Relaxed crystal structures

Ba2Cu6P5 (I4/mmm), relaxed in r2SCAN+rVV10:
{"group": "I4/mmm", "cell": {"a": 3.945, "c": 29.602}, "sites": [["Ba", "4e", 0, 0, 0.1475], ["Cu", "4d", 0, 0.5, 0.25], ["Cu", "8g", 0, 0.5, 0.0454], ["P", "2a", 0, 0, 0], ["P", "4e", 0, 0, 0.2916], ["P", "4e", 0, 0, 0.4143]]}

CuGeSiP3 (Cc), relaxed in r2SCAN+rVV10:
{"group": "Cc", "cell": {"a": 6.452, "b": 11.175, "c": 6.46, "beta": 109.35}, "sites": [["Cu", "4a", 0, 0.086, 0], ["Ge", "4a", 0.0181, 0.4169, 0.0045], ["Si", "4a", -0.0039, 0.7523, 0.0047], ["P", "4a", 0.3673, 0.086, 0.1198], ["P", "4a", 0.3931, 0.4181, 0.1321], ["P", "4a", 0.3739, 0.7481, 0.1272]]}

Ba2Cu6P3 (P-62m), relaxed in r2SCAN+rVV10:
{"group": "P-62m", "cell": {"a": 7.781, "c": 4.108}, "sites": [["Ba", "2c", "1/3", "2/3", 0], ["Cu", "3f", 0.1894, 0, 0], ["Cu", "3g", 0.798, 0, 0.5], ["P", "3g", 0.3337, 0, 0.5]]}

KYCu2P2 (P-3m1), relaxed in r2SCAN+rVV10:
{"group": "P-3m1", "cell": {"a": 3.987, "c": 8.62}, "sites": [["K", "1a", 0, 0, 0], ["Y", "1b", 0, 0, 0.5], ["Cu", "2d", "1/3", "2/3", 0.2821], ["P", "2d", "1/3", "2/3", 0.7086]]}

La7GeP5 (Cmcm), relaxed in r2SCAN+rVV10:
{"group": "Cmcm", "cell": {"a": 4.272, "b": 14.004, "c": 25.162}, "sites": [["La", "4c", 0, 0.4556, 0.25], ["La", "8f", 0, 0.0879, 0.6062], ["La", "8f", 0, 0.1829, 0.1769], ["La", "8f", 0, 0.363, 0.5354], ["Ge", "4c", 0, 0.7982, 0.25], ["P", "4a", 0, 0, 0], ["P", "8f", 0, 0.2736, 0.0741], ["P", "8f", 0, 0.4533, 0.6448]]}

La7GeP5 (C2/m), relaxed in r2SCAN+rVV10:
{"group": "C2/m", "cell": {"a": 14.124, "b": 4.291, "c": 25.811, "beta": 95.4}, "sites": [["La", "4i", 0.6432, 0, 0.035], ["La", "4i", 0.928, 0, 0.102], ["La", "4i", 0.2023, 0, 0.1733], ["La", "4i", 0.505, 0, 0.2524], ["La", "4i", 0.7884, 0, 0.3269], ["La", "4i", 0.0719, 0, 0.3949], ["La", "4i", 0.3575, 0, 0.4651], ["Ge", "4i", 0.145, 0, 0.2823], ["P", "2a", 0, 0, 0], ["P", "2c", 0, 0, 0.5], ["P", "4i", 0.286, 0, 0.0724], ["P", "4i", 0.5684, 0, 0.1424], ["P", "4i", 0.4294, 0, 0.356], ["P", "4i", 0.7153, 0, 0.4288]]}

Ba2Cu6P3 (P-6m2), relaxed in r2SCAN+rVV10:
{"group": "P-6m2", "cell": {"a": 4.076, "c": 13.683}, "sites": [["Ba", "2g", 0, 0, 0.169], ["Cu", "1c", "1/3", "2/3", 0], ["Cu", "1d", "1/3", "2/3", 0.5], ["Cu", "2g", 0, 0, 0.4123], ["Cu", "2i", "2/3", "1/3", 0.3688], ["P", "1e", "2/3", "1/3", 0], ["P", "2h", "1/3", "2/3", 0.3342]]}
